Relaxed point defects in MgIn2Se2S2 (R-3m)

Each is one defect in a periodic cell, named by the atoms that it adds and removes. Nearby atoms may have rearranged, and its site needn't be the most stable one. Unless it was free, the lattice is the bulk crystal's, which may come from another functional.

One S vacancy (In14Mg7S13Se14, charge +2), loosely relaxed in r2SCAN+rVV10:
48
Lattice="-9.9641 -3.4517 0 -7.9713 6.9033 0 -1.9928 -1.1506 -12.9798" pbc="T T T"
Mg -9.966 -1.144 -12.955
Mg -11.731 -4.457 -12.721
Mg -6.206 -1.017 -12.733
Mg -11.948 2.054 -12.75
S -3.993 -0.082 -11.755
S -13.86 3.498 -11.799
S -10.036 3.522 -11.772
S -15.933 0.009 -11.741
S -9.805 -3.391 -11.591
S -11.98 -0.155 -11.624
S -8.101 0.118 -11.608
In -15.934 0.024 -9.365
In -4.071 0.044 -9.363
In -9.963 3.378 -9.381
In -13.925 3.461 -9.403
In -9.845 -3.37 -9.204
In -11.961 -0.029 -9.241
In -7.997 0.039 -9.223
Se -13.991 -1.165 -8.056
Se -5.99 -1.175 -8.083
Se -15.857 2.287 -8.058
Se -11.966 2.321 -8.094
Se -7.962 2.376 -8.06
Se -9.97 5.762 -8.147
Se -9.97 -1.106 -7.941
In -9.973 5.714 -5.296
Se -9.949 3.196 -5.056
Se -9.786 -3.351 -5.01
Se -4.178 0.083 -5.011
Se -11.957 -0.015 -4.873
Se -13.944 3.433 -4.867
Se -5.972 3.442 -4.869
Se -7.955 -0.019 -4.825
In -5.987 -1.207 -3.581
In -9.987 -1.136 -3.588
In -15.947 2.258 -3.608
In -11.971 2.304 -3.618
In -7.94 2.295 -3.596
In -3.959 2.299 -3.609
S -9.983 -1.195 -1.208
S -5.953 -1.133 -1.205
S -15.976 2.346 -1.23
S -11.904 2.316 -1.243
S -7.999 2.341 -1.217
S -3.999 2.26 -1.231
Mg -11.988 -0.026 -0.002
Mg -13.899 3.449 -0.002
Mg -5.987 3.503 -0.002

One S vacancy (In14Mg7S13Se14, charge +1, atomic moments summing to 0.7 μB), relaxed in r2SCAN+rVV10:
48
Lattice="-9.9641 -3.4517 0 -7.9713 6.9033 0 -1.9928 -1.1506 -12.9798" pbc="T T T"
Mg -9.959 -1.141 -12.964
Mg -6.226 -1.011 -12.754
Mg -11.953 2.033 -12.763
Mg -11.723 -4.446 -12.744
S -4.007 -0.087 -11.8
S -13.856 3.502 -11.797
S -10.049 3.518 -11.821
S -15.934 0.016 -11.72
S -9.795 -3.378 -11.611
S -11.977 -0.163 -11.608
S -8.106 0.121 -11.593
In -4.055 0.037 -9.404
In -9.963 3.403 -9.428
In -13.919 3.465 -9.396
In -15.933 0.031 -9.342
In -9.857 -3.377 -9.225
In -11.96 -0.026 -9.223
In -7.994 0.037 -9.204
Se -9.977 5.76 -8.218
Se -13.992 -1.179 -8.06
Se -5.971 -1.167 -8.087
Se -15.856 2.303 -8.053
Se -11.95 2.332 -8.103
Se -7.98 2.386 -8.069
Se -9.969 -1.119 -7.936
In -9.976 5.707 -5.302
Se -9.7 -3.306 -4.977
Se -4.27 0.131 -4.971
Se -9.929 3.068 -5.037
Se -12 -0.061 -4.837
Se -7.981 -0.035 -4.81
Se -13.874 3.412 -4.843
Se -5.994 3.504 -4.846
In -6.002 -1.207 -3.599
In -9.994 -1.149 -3.586
In -15.918 2.32 -3.596
In -11.917 2.263 -3.608
In -7.931 2.278 -3.602
In -4.032 2.293 -3.597
S -9.981 -1.171 -1.199
S -5.952 -1.138 -1.21
S -11.906 2.304 -1.224
S -7.987 2.33 -1.214
S -4.017 2.282 -1.213
S -15.953 2.352 -1.212
Mg -11.991 -0.024 0
Mg -13.895 3.455 -0.004
Mg -5.99 3.507 -0.003

One Se vacancy (In14Mg7S14Se13, charge +2), relaxed in r2SCAN+rVV10:
48
Lattice="-9.9641 -3.4517 0 -7.9713 6.9033 0 -1.9928 -1.1506 -12.9798" pbc="T T T"
S -9.991 -3.479 -11.766
S -3.943 -0.016 -11.753
S -9.956 3.482 -11.778
S -15.937 -0.014 -11.695
S -11.939 0.002 -11.692
S -13.953 3.454 -11.685
S -7.971 -0.012 -11.579
In -9.538 -3.166 -9.52
In -4.432 0.292 -9.512
In -9.969 2.979 -9.526
In -12.027 -0.037 -9.327
In -15.993 0.119 -9.332
In -13.859 3.473 -9.318
In -7.988 0.028 -9.185
Se -10.042 -1.171 -7.986
Se -14.014 -1.114 -8.008
Se -5.932 -1.137 -7.982
Se -11.919 2.302 -8.004
Se -15.94 2.374 -8.011
Se -7.998 2.397 -7.989
Se -9.969 -3.47 -4.912
Se -11.967 -0.011 -4.895
Se -7.957 -0.006 -4.892
Se -3.973 -0.005 -4.894
Se -9.95 3.447 -4.897
Se -5.968 3.432 -4.89
Se -13.936 3.456 -4.898
In -9.965 -1.165 -3.67
In -15.94 2.292 -3.668
In -11.949 2.294 -3.654
In -5.967 -1.153 -3.63
In -7.968 2.29 -3.63
In -3.986 2.284 -3.62
In -9.965 5.741 -3.646
S -9.958 -1.148 -1.276
S -15.93 2.283 -1.277
S -11.953 2.296 -1.262
S -9.979 5.743 -1.257
S -5.979 -1.152 -1.238
S -7.96 2.295 -1.238
S -3.983 2.284 -1.227
Mg -17.931 3.443 -0.185
Mg -11.94 0.017 -0.051
Mg -13.931 3.429 -0.051
Mg -7.964 0.015 -0.036
Mg -4.008 -0.019 -0.024
Mg -9.982 3.44 -0.049
Mg -5.953 3.426 -0.031

One Se vacancy (In14Mg7S14Se13, charge -2), relaxed in r2SCAN+rVV10:
48
Lattice="-9.9641 -3.4517 0 -7.9713 6.9033 0 -1.9928 -1.1506 -12.9798" pbc="T T T"
Mg -11.932 -4.535 -12.934
Mg -13.947 -1.123 -12.927
Mg -9.95 -1.119 -12.936
Mg -5.938 -1.088 -12.937
Mg -15.951 2.362 -12.933
Mg -11.931 2.383 -12.891
Mg -7.983 2.386 -12.91
S -9.905 -3.388 -11.739
S -15.922 0.032 -11.692
S -11.954 0.048 -11.72
S -7.977 0.063 -11.732
S -3.99 0.058 -11.731
S -13.943 3.512 -11.699
S -9.947 3.557 -11.698
In -3.882 -0.495 -9.308
In -15.922 -0.18 -9.278
In -11.963 -0.038 -9.306
In -8.163 0.011 -9.332
In -18.046 2.964 -9.308
In -13.917 3.427 -9.285
In -9.978 4.22 -9.311
Se -13.884 -1.442 -8.197
Se -10.037 -1.411 -8.193
Se -11.814 2.339 -8.2
Se -8.184 2.402 -8.208
Se -6.203 -1.152 -8.086
Se -15.772 2.132 -8.054
Se -9.96 -3.459 -4.938
Se -11.957 0.015 -4.923
Se -7.969 0.02 -4.916
Se -3.965 -0.001 -4.938
Se -5.981 3.43 -4.924
Se -13.927 3.459 -4.923
Se -9.962 3.452 -4.914
In -9.965 -1.153 -3.666
In -5.972 -1.144 -3.658
In -15.929 2.288 -3.674
In -3.979 2.295 -3.652
In -11.959 2.304 -3.62
In -7.973 2.307 -3.621
In -9.963 5.748 -3.646
S -9.955 -1.099 -1.295
S -5.945 -1.092 -1.286
S -15.922 2.342 -1.303
S -3.999 2.352 -1.28
S -9.952 5.791 -1.283
S -11.952 2.347 -1.247
S -7.976 2.354 -1.249

One Se vacancy (In14Mg7S14Se13, charge -1, atomic moments summing to 0.6 μB), relaxed in r2SCAN+rVV10:
48
Lattice="-9.9641 -3.4517 0 -7.9713 6.9033 0 -1.9928 -1.1506 -12.9798" pbc="T T T"
Mg -9.958 -1.117 -12.954
Mg -13.939 -1.121 -12.948
Mg -5.956 -1.115 -12.948
Mg -15.946 2.337 -12.946
Mg -11.943 2.364 -12.929
Mg -7.972 2.358 -12.933
S -9.938 -3.421 -11.72
S -15.92 0.012 -11.695
S -11.949 0.046 -11.723
S -7.976 0.04 -11.722
S -3.972 0.026 -11.726
S -13.953 3.488 -11.698
S -9.952 3.526 -11.708
In -10.118 -3.817 -9.315
In -3.816 -0.372 -9.327
In -15.909 -0.172 -9.296
In -11.929 0.009 -9.325
In -8.101 0.007 -9.33
In -13.974 3.435 -9.296
In -9.998 4.066 -9.323
Se -13.851 -1.367 -8.166
Se -11.86 2.379 -8.163
Se -8.148 2.4 -8.175
Se -10.022 -1.345 -8.148
Se -6.083 -1.127 -8.096
Se -15.879 2.158 -8.072
Se -9.967 -3.456 -4.924
Se -11.962 0.013 -4.917
Se -7.969 0.014 -4.914
Se -3.978 0.001 -4.918
Se -5.97 3.435 -4.917
Se -13.937 3.461 -4.919
Se -9.963 3.457 -4.918
In -9.969 -1.147 -3.661
In -15.935 2.291 -3.669
In -5.982 -1.148 -3.645
In -11.96 2.307 -3.633
In -7.972 2.31 -3.634
In -3.978 2.297 -3.636
In -9.97 5.748 -3.646
S -9.956 -1.117 -1.283
S -5.966 -1.113 -1.266
S -15.922 2.326 -1.292
S -11.954 2.337 -1.254
S -7.971 2.344 -1.257
S -3.984 2.33 -1.259
S -9.965 5.78 -1.276
Mg -9.946 -3.42 -0.001

One In vacancy (In13Mg7S14Se14, charge -3), relaxed in r2SCAN+rVV10:
48
Lattice="-9.9641 -3.4517 0 -7.9713 6.9033 0 -1.9928 -1.1506 -12.9798" pbc="T T T"
S -10.002 -3.458 -11.716
S -15.932 0.006 -11.705
S -7.932 -0.026 -11.728
S -3.98 0.044 -11.652
S -11.944 0.054 -11.733
S -13.981 3.441 -11.674
S -9.926 3.43 -11.653
In -11.965 0.025 -9.366
In -7.974 0.013 -9.36
In -9.983 -3.436 -9.347
In -15.946 0.017 -9.33
In -3.992 0.023 -9.284
In -13.973 3.46 -9.308
In -9.96 3.467 -9.286
Se -9.98 -1.129 -8.083
Se -13.949 -1.107 -8.046
Se -6.003 -1.138 -8.043
Se -15.982 2.311 -8.045
Se -11.975 2.308 -8.048
Se -7.955 2.292 -8.046
Se -9.968 5.773 -8.032
Se -10.057 -3.538 -4.856
Se -3.858 -0.086 -4.86
Se -9.952 3.514 -4.919
Se -11.959 0.001 -4.819
Se -7.969 -0.025 -4.808
Se -13.961 3.43 -4.82
Se -5.947 3.425 -4.816
In -9.981 -1.306 -3.676
In -5.848 -1.107 -3.682
In -3.95 2.133 -3.657
In -11.843 2.383 -3.672
In -8.077 2.359 -3.687
In -16.068 2.324 -3.65
S -9.956 -1.151 -1.259
S -5.983 -1.146 -1.264
S -11.954 2.3 -1.26
S -7.97 2.299 -1.269
S -9.956 5.758 -1.338
S -15.933 2.299 -1.239
S -3.984 2.306 -1.246
Mg -3.838 -0.077 -0.132
Mg -7.968 0.003 -0.055
Mg -9.96 3.615 -0.139
Mg -8.109 6.823 -0.12
Mg -11.938 0.003 -0.044
Mg -5.981 3.439 -0.038
Mg -13.952 3.467 -0.044

One In vacancy (In13Mg7S14Se14, charge -2, atomic moments summing to 0.6 μB), loosely relaxed in r2SCAN+rVV10:
48
Lattice="-9.9641 -3.4517 0 -7.9713 6.9033 0 -1.9928 -1.1506 -12.9798" pbc="T T T"
S -10.049 3.515 -11.775
S -10.037 -3.436 -11.699
S -15.977 0.044 -11.716
S -4.01 0.045 -11.725
S -11.997 0.059 -11.74
S -8.026 0.05 -11.701
S -13.996 3.478 -11.702
In -11.969 0.023 -9.365
In -3.994 0.031 -9.356
In -10.009 3.502 -9.389
In -9.995 -3.426 -9.324
In -15.962 0.042 -9.342
In -7.993 0.037 -9.328
In -13.976 3.469 -9.329
Se -13.969 -1.123 -8.079
Se -9.992 -1.119 -8.063
Se -5.99 -1.114 -8.073
Se -15.973 2.329 -8.05
Se -11.974 2.322 -8.089
Se -8.012 2.356 -8.102
Se -10.007 5.772 -8.06
Se -9.884 3.368 -5.006
Se -9.989 -3.602 -4.867
Se -13.887 3.42 -4.851
Se -11.909 -0.078 -4.849
Se -7.806 -0.069 -4.833
Se -5.832 3.308 -4.828
Se -3.37 -0.388 -4.091
In -9.868 -1.338 -3.733
In -15.966 2.256 -3.703
In -11.794 2.312 -3.712
In -8.004 2.308 -3.702
In -5.783 -1.188 -3.587
In -3.849 2.103 -3.575
S -10.121 5.849 -1.389
S -9.988 -1.107 -1.317
S -15.974 2.336 -1.285
S -12.002 2.32 -1.302
S -8.02 2.331 -1.289
S -6.066 -1.131 -1.194
S -4.044 2.378 -1.193
Mg -0.108 0.036 -0.168
Mg -10.045 3.551 -0.164
Mg -11.981 0.036 -0.053
Mg -4.011 0.022 -0.052
Mg -8.033 0.032 -0.03
Mg -13.998 3.485 -0.024
Mg -6.047 3.506 -0.047

One interstitial S atom (In14Mg7S15Se14, charge -2), loosely relaxed in r2SCAN+rVV10:
50
Lattice="-9.9641 -3.4517 0 -7.9713 6.9033 0 -1.9928 -1.1506 -12.9798" pbc="T T T"
Mg -5.876 -1.238 -12.775
Mg -11.913 2.461 -12.752
Mg -2.19 -1.195 -12.714
S -7.921 -0.131 -11.754
S -15.954 0.023 -11.815
S -4.064 0.487 -11.796
S -14.337 3.239 -11.796
S -9.551 3.194 -11.797
S -10.137 -3.446 -11.739
S -11.895 0.126 -11.746
S -11.905 4.624 -10.642
In -3.973 -0.113 -9.396
In -15.924 0.001 -9.433
In -11.981 -0.004 -9.354
In -7.941 0.033 -9.364
In -13.832 3.534 -9.403
In -10.025 3.511 -9.397
In -9.931 -3.497 -9.348
Se -9.953 -1.157 -8.163
Se -15.882 2.287 -8.154
Se -13.972 -1.18 -8.143
Se -7.964 2.338 -8.147
Se -6.069 -1.095 -7.976
Se -11.94 2.212 -8.01
Se -9.863 5.81 -7.964
Se -11.95 -0.034 -4.98
Se -7.988 -0.006 -4.981
Se -5.998 3.445 -4.994
Se -13.955 3.453 -4.992
Se -9.995 -3.454 -4.891
Se -3.96 -0.058 -4.911
Se -9.944 3.488 -4.909
In -6.015 -1.163 -3.689
In -9.962 -1.136 -3.657
In -15.928 2.295 -3.708
In -11.965 2.269 -3.737
In -7.966 2.271 -3.682
In -4.017 2.292 -3.737
In -9.96 5.744 -3.561
S -16.047 2.222 -1.35
S -3.868 2.248 -1.377
S -11.996 2.438 -1.377
S -9.976 -1.125 -1.295
S -6.018 -1.145 -1.322
S -7.962 2.29 -1.318
S -9.972 5.749 -1.167
Mg -7.989 0.007 -0.059
Mg -11.919 0.246 -0.121
Mg -5.805 3.283 -0.128
Mg -14.187 3.412 -0.108

One interstitial S atom (In14Mg7S15Se14, charge -1, atomic moments summing to 0.7 μB), loosely relaxed in r2SCAN+rVV10:
50
Lattice="-9.9641 -3.4517 0 -7.9713 6.9033 0 -1.9928 -1.1506 -12.9798" pbc="T T T"
Mg -5.696 -0.897 -12.938
Mg -11.856 2.282 -12.92
S -15.956 -0.166 -11.817
S -11.65 -0.03 -11.826
S -3.669 0.361 -11.819
S -9.788 3.41 -11.823
S -9.861 -3.519 -11.742
S -7.813 -0.038 -11.717
S -14.044 2.198 -11.222
S -12.79 4.643 -10.903
In -4.235 -0.082 -9.481
In -12.203 0.16 -9.504
In -10.259 3.571 -9.481
In -10.115 -3.371 -9.364
In -16.082 0.11 -9.432
In -8.089 0.102 -9.329
In -14.095 3.562 -9.065
Se -14.101 -1.11 -8.239
Se -10.147 -1.054 -8.198
Se -8.162 2.443 -8.201
Se -10.137 5.831 -8.157
Se -16.174 2.332 -8.013
Se -12.016 2.307 -7.988
Se -6.191 -0.936 -7.859
Se -11.908 -0.011 -4.988
Se -5.94 3.445 -5.005
Se -9.975 -3.464 -4.939
Se -3.955 -0.053 -4.895
Se -7.872 -0.031 -4.886
Se -13.908 3.484 -4.904
Se -9.906 3.474 -4.928
In -9.921 -1.153 -3.711
In -15.926 2.287 -3.729
In -11.906 2.273 -3.72
In -7.914 2.299 -3.7
In -3.955 2.29 -3.747
In -9.936 5.741 -3.598
In -5.921 -1.169 -3.528
S -15.912 2.279 -1.352
S -3.863 2.399 -1.374
S -9.828 -1.145 -1.345
S -7.88 2.239 -1.33
S -11.862 2.395 -1.337
S -9.91 5.738 -1.212
S -5.729 -1.197 -1.146
Mg -11.758 0.184 -0.107
Mg -5.924 3.363 -0.088
Mg -7.758 -0.091 -0.011
Mg -13.929 3.315 -0.001
Mg -17.849 3.457 -0.029

One interstitial Se atom (In14Mg7S14Se15, charge -2), relaxed in r2SCAN+rVV10:
50
Lattice="-9.9641 -3.4517 0 -7.9713 6.9033 0 -1.9928 -1.1506 -12.9798" pbc="T T T"
Mg -16.055 2.376 -12.899
Mg -7.642 2.486 -12.855
Mg -6.061 -1.169 -12.822
Mg -9.957 5.637 -12.836
S -10.155 -3.319 -11.88
S -11.914 -0.36 -11.922
S -15.491 0.094 -11.845
S -4.002 -0.151 -11.706
S -7.994 0.291 -11.75
S -14.983 4.016 -11.305
S -8.701 3.965 -11.003
Se -11.848 2.772 -10.856
In -16.374 0.121 -9.587
In -9.982 -3.452 -9.497
In -12.035 0.338 -9.548
In -7.946 -0.06 -9.369
In -3.973 0.136 -9.306
In -13.842 3.418 -9.226
In -10.074 3.409 -8.994
Se -10.093 -1.081 -8.309
Se -14.064 -0.924 -8.347
Se -16.058 2.298 -8.123
Se -5.935 -1.095 -8.043
Se -9.987 5.905 -8.017
Se -7.931 2.174 -7.944
Se -12.029 2.252 -7.515
Se -12.002 -0.102 -5.015
Se -7.996 -0.042 -4.98
Se -10.021 -3.606 -4.885
Se -14.046 3.437 -4.936
Se -5.941 3.39 -4.926
Se -9.932 3.479 -4.874
Se -3.932 -0.11 -4.845
In -10.01 -1.235 -3.773
In -11.983 2.243 -3.826
In -6.032 -1.176 -3.677
In -7.962 2.241 -3.694
In -3.97 2.223 -3.66
In -15.961 2.224 -3.629
In -9.968 5.693 -3.43
S -9.908 -1.272 -1.421
S -12.081 2.212 -1.433
S -5.925 -1.169 -1.308
S -3.933 2.194 -1.288
S -15.978 2.278 -1.25
S -7.812 2.311 -1.318
S -9.971 5.5 -1.044
Mg -10.002 2.969 -0.316
Mg -11.85 -0.222 -0.112
Mg -7.84 0.03 -0.055

One interstitial Se atom (In14Mg7S14Se15, charge -1, atomic moments summing to 0.7 μB), relaxed in r2SCAN+rVV10:
50
Lattice="-9.9641 -3.4517 0 -7.9713 6.9033 0 -1.9928 -1.1506 -12.9798" pbc="T T T"
Mg -5.955 -1.19 -12.912
Mg -7.703 2.345 -12.914
Mg -9.851 5.662 -12.828
S -11.855 -0.266 -11.864
S -9.943 -3.343 -11.789
S -15.575 -0.011 -11.848
S -3.931 -0.129 -11.716
S -7.9 0.123 -11.708
S -14.641 3.726 -11.509
S -8.834 3.861 -11.126
Se -12.03 3.035 -10.917
In -16.407 0.124 -9.598
In -12.123 0.37 -9.522
In -10.106 -3.367 -9.402
In -8.058 0.047 -9.311
In -4.051 0.166 -9.332
In -13.981 3.46 -9.083
In -10.146 3.468 -9.045
Se -14.139 -0.91 -8.323
Se -10.164 -1.023 -8.231
Se -16.156 2.308 -8.115
Se -6.026 -1.04 -8.046
Se -2.105 -0.989 -8.011
Se -8.015 2.272 -7.935
Se -12.076 2.245 -7.576
Se -11.969 -0.103 -4.975
Se -10.009 -3.562 -4.886
Se -3.938 -0.101 -4.872
Se -7.993 -0.035 -4.943
Se -14.013 3.437 -4.933
Se -5.94 3.393 -4.936
Se -9.924 3.466 -4.865
In -11.973 2.24 -3.803
In -9.986 -1.227 -3.702
In -6.012 -1.171 -3.674
In -15.956 2.235 -3.659
In -3.973 2.223 -3.672
In -7.942 2.255 -3.675
In -9.966 5.708 -3.473
S -12.016 2.181 -1.408
S -9.847 -1.276 -1.342
S -5.9 -1.212 -1.303
S -15.951 2.224 -1.278
S -3.889 2.178 -1.299
S -7.782 2.286 -1.288
S -9.902 5.527 -1.088
Mg -9.955 3.035 -0.316
Mg -11.804 -0.206 -0.076
Mg -13.999 3.371 -0.063
Mg -7.805 -0.001 -0.029

One interstitial Mg atom (In14Mg8S14Se14, charge +2), relaxed in r2SCAN+rVV10:
50
Lattice="-9.9641 -3.4517 0 -7.9713 6.9033 0 -1.9928 -1.1506 -12.9798" pbc="T T T"
Mg -9.97 -1.148 -12.957
S -9.905 -3.434 -11.709
S -15.942 0.002 -11.715
S -11.978 -0.043 -11.716
S -8.013 0.045 -11.707
S -3.987 0.043 -11.57
S -13.992 3.44 -11.565
S -9.915 3.457 -11.564
Mg -11.956 4.603 -11.558
In -9.993 -3.424 -9.325
In -15.947 0.022 -9.331
In -11.94 0.042 -9.332
In -7.967 -0.007 -9.321
In -3.986 0.111 -9.134
In -14.029 3.424 -9.125
In -9.883 3.441 -9.125
Se -9.975 -1.133 -8.073
Se -5.997 -1.126 -8.003
Se -13.947 -1.032 -8.008
Se -16.043 2.282 -8.001
Se -11.954 2.3 -8.007
Se -7.897 2.26 -8.002
Se -9.955 5.793 -7.994
Se -11.945 -0.014 -4.94
Se -7.971 -0.017 -4.93
Se -3.961 -0.037 -4.85
Se -13.959 3.443 -4.94
Se -5.971 3.425 -4.931
Se -9.946 3.466 -4.851
Se -9.987 -3.469 -4.847
In -6.002 -1.177 -3.673
In -9.964 -1.14 -3.666
In -15.932 2.268 -3.692
In -11.976 2.279 -3.706
In -7.947 2.266 -3.67
In -3.975 2.302 -3.689
In -9.962 5.737 -3.572
S -6.048 -1.217 -1.281
S -9.992 -1.076 -1.275
S -15.945 2.24 -1.296
S -12.017 2.32 -1.308
S -7.895 2.277 -1.278
S -3.941 2.317 -1.293
S -9.971 5.739 -1.133
Mg -9.751 -3.305 -0.171
Mg -4.235 0.09 -0.176
Mg -9.952 3.195 -0.204
Mg -14.013 3.396 -0.052
Mg -11.976 0.072 -0.049
Mg -5.904 3.423 -0.05

One interstitial In atom (In15Mg7S14Se14, charge +3), relaxed in r2SCAN+rVV10:
50
Lattice="-9.9641 -3.4517 0 -7.9713 6.9033 0 -1.9928 -1.1506 -12.9798" pbc="T T T"
Mg -11.941 -4.512 -12.966
Mg -9.892 -1.208 -12.977
Mg -16.032 2.257 -12.976
S -15.926 0.003 -11.69
S -7.986 0.025 -11.689
S -3.984 -0.011 -11.685
S -9.953 -3.441 -11.63
S -11.958 -0.105 -11.568
S -14.076 3.527 -11.543
S -9.835 3.554 -11.537
In -11.948 2.337 -11.3
In -15.91 0.013 -9.311
In -4.026 -0.01 -9.308
In -7.987 0.091 -9.312
In -9.963 -3.427 -9.246
In -11.942 -0.242 -9.118
In -14.19 3.6 -9.086
In -9.741 3.638 -9.078
Se -11.957 2.331 -8.396
Se -14.016 -1.186 -7.968
Se -6.021 -1.031 -7.951
Se -9.861 -1.149 -7.947
Se -16.029 2.243 -7.934
Se -7.893 2.312 -7.929
Se -10.001 5.894 -7.915
Se -11.919 -0.066 -4.964
Se -9.925 -3.404 -4.888
Se -7.926 -0.069 -4.906
Se -4.04 -0.007 -4.926
Se -14.006 3.446 -4.934
Se -5.93 3.501 -4.936
Se -9.958 3.44 -4.552
In -12.143 2.169 -3.718
In -7.769 2.192 -3.701
In -3.977 2.296 -3.691
In -9.971 5.958 -3.676
In -5.955 -1.209 -3.595
In -9.934 -1.115 -3.597
In -15.972 2.3 -3.598
Mg -9.973 3.418 -1.682
S -12.043 2.245 -1.292
S -7.899 2.252 -1.276
S -3.987 2.287 -1.3
S -9.964 5.806 -1.255
S -5.933 -1.205 -1.21
S -9.958 -1.096 -1.211
S -16.005 2.28 -1.212
Mg -12.02 -0.056 -0.02
Mg -4.003 0.067 -0.004
Mg -5.902 3.428 -0.015

One interstitial In atom (In15Mg7S14Se14, charge +1), relaxed in r2SCAN+rVV10:
50
Lattice="-9.9641 -3.4517 0 -7.9713 6.9033 0 -1.9928 -1.1506 -12.9798" pbc="T T T"
Mg -15.947 2.294 -12.978
Mg -7.964 2.317 -12.958
S -9.944 -3.44 -11.751
S -11.951 -0.03 -11.763
S -3.98 0.007 -11.766
S -13.946 3.455 -11.764
S -9.964 3.454 -11.752
S -15.937 0.012 -11.687
S -8.003 0.022 -11.74
In -9.837 -3.405 -9.388
In -11.98 -0.114 -9.401
In -3.996 0.045 -9.408
In -8.078 0.078 -9.376
In -13.972 3.41 -9.409
In -9.922 3.432 -9.395
In -15.951 0.011 -9.312
Se -6.04 -1.133 -8.213
Se -11.954 2.23 -8.193
Se -9.907 5.792 -8.21
Se -13.966 -1.172 -8.063
Se -9.992 -1.148 -8.065
Se -15.91 2.312 -8.042
Se -7.988 2.327 -8.038
In -11.957 4.606 -6.494
Se -9.998 -3.46 -4.946
Se -11.942 0.025 -4.927
Se -7.954 -0.021 -4.948
Se -5.951 3.455 -4.923
Se -3.99 0.075 -4.794
Se -14.008 3.417 -4.78
Se -9.902 3.437 -4.776
In -9.958 -1.157 -3.677
In -6.022 -1.129 -3.593
In -7.862 2.229 -3.61
In -16.069 2.26 -3.599
In -11.948 2.261 -3.582
In -3.964 2.42 -3.587
In -9.944 5.797 -3.58
S -9.968 -1.16 -1.302
S -5.978 -1.15 -1.236
S -15.962 2.292 -1.235
S -11.962 2.296 -1.224
S -7.939 2.281 -1.245
S -3.991 2.333 -1.225
S -9.967 5.751 -1.224
Mg -9.959 -3.442 -0.01
Mg -11.957 0.001 -0.005
Mg -7.977 -0.014 -0.027
Mg -3.997 0.015 -0.001
Mg -9.953 3.438 -0.007

One interstitial In atom (In15Mg7S14Se14, charge +2, atomic moments summing to 0.6 μB), loosely relaxed in r2SCAN+rVV10:
50
Lattice="-9.9641 -3.4517 0 -7.9713 6.9033 0 -1.9928 -1.1506 -12.9798" pbc="T T T"
Mg -11.938 -4.527 -12.908
Mg -13.981 -1.209 -12.948
Mg -9.908 -1.191 -12.919
Mg -6.017 -1.096 -12.933
Mg -16.01 2.271 -12.919
Mg -7.903 2.311 -12.942
In -11.935 2.348 -11.997
S -15.893 0.002 -11.683
S -3.996 -0.034 -11.681
S -7.995 0.053 -11.684
S -9.954 -3.439 -11.632
S -11.95 -0.154 -11.503
S -14.117 3.552 -11.484
S -9.782 3.579 -11.461
In -15.941 0.013 -9.296
In -7.984 0.045 -9.297
In -4.003 0.01 -9.294
In -9.97 -3.426 -9.247
In -11.953 -0.064 -9.087
In -14.035 3.51 -9.065
In -9.898 3.536 -9.038
Se -14.013 -1.168 -7.982
Se -9.893 -1.147 -7.958
Se -6.001 -1.059 -7.974
Se -16.012 2.262 -7.96
Se -11.966 2.319 -7.985
Se -7.919 2.294 -7.949
Se -9.994 5.867 -7.927
Se -11.919 -0.117 -4.955
Se -9.902 -3.392 -4.904
Se -7.926 -0.092 -4.917
Se -4.073 0.01 -4.944
Se -14.023 3.458 -4.924
Se -5.904 3.515 -4.938
Se -9.958 3.446 -4.568
In -12.16 2.143 -3.759
In -7.748 2.178 -3.745
In -3.985 2.286 -3.652
In -9.976 6.004 -3.725
In -5.953 -1.204 -3.573
In -9.923 -1.119 -3.573
In -15.98 2.298 -3.574
Mg -9.977 3.429 -1.821
S -12.049 2.237 -1.343
S -7.889 2.255 -1.329
S -3.986 2.296 -1.267
S -9.971 5.831 -1.314
S -5.948 -1.196 -1.192
S -9.949 -1.106 -1.192
S -15.998 2.294 -1.193

S in place of one In atom (In13Mg7S15Se14, charge +1), relaxed in r2SCAN+rVV10:
49
Lattice="-9.9641 -3.4517 0 -7.9713 6.9033 0 -1.9928 -1.1506 -12.9798" pbc="T T T"
Mg -11.961 2.083 -12.854
Mg -11.764 -4.477 -12.85
Mg -6.186 -1.035 -12.821
S -3.994 -0.068 -11.797
S -13.884 3.486 -11.79
S -10.042 3.511 -11.814
S -9.838 -3.406 -11.667
S -11.981 -0.124 -11.652
S -15.943 0 -11.745
S -8.085 0.095 -11.645
In -15.948 0.006 -9.36
In -3.994 0.003 -9.401
In -13.95 3.461 -9.387
In -9.981 3.467 -9.415
In -9.946 -3.44 -9.28
In -11.961 -0.023 -9.262
In -8 0.024 -9.255
Se -13.992 -1.188 -8.081
Se -5.971 -1.151 -8.105
Se -15.91 2.296 -8.085
Se -11.96 2.325 -8.114
Se -8.005 2.363 -8.091
Se -9.99 5.751 -8.128
Se -9.97 -1.161 -7.994
Se -9.933 3.377 -4.992
Se -9.993 -3.487 -4.881
Se -11.95 -0.016 -4.911
Se -7.952 -0.02 -4.906
Se -5.961 3.412 -4.904
Se -13.944 3.456 -4.898
Se -3.874 -0.056 -4.821
In -9.955 -1.167 -3.656
In -15.937 2.273 -3.663
In -11.915 2.308 -3.684
In -7.992 2.296 -3.658
In -5.97 -1.162 -3.633
In -3.965 2.304 -3.633
S -9.969 5.735 -3.482
S -10 5.832 -1.554
S -9.973 -1.162 -1.265
S -15.946 2.328 -1.274
S -11.922 2.296 -1.287
S -7.989 2.306 -1.265
S -4.008 2.288 -1.251
S -5.971 -1.139 -1.247
Mg -11.982 -0.021 -0.029
Mg -7.979 0.004 -0.004
Mg -13.904 3.439 -0.036
Mg -6.002 3.495 -0.026
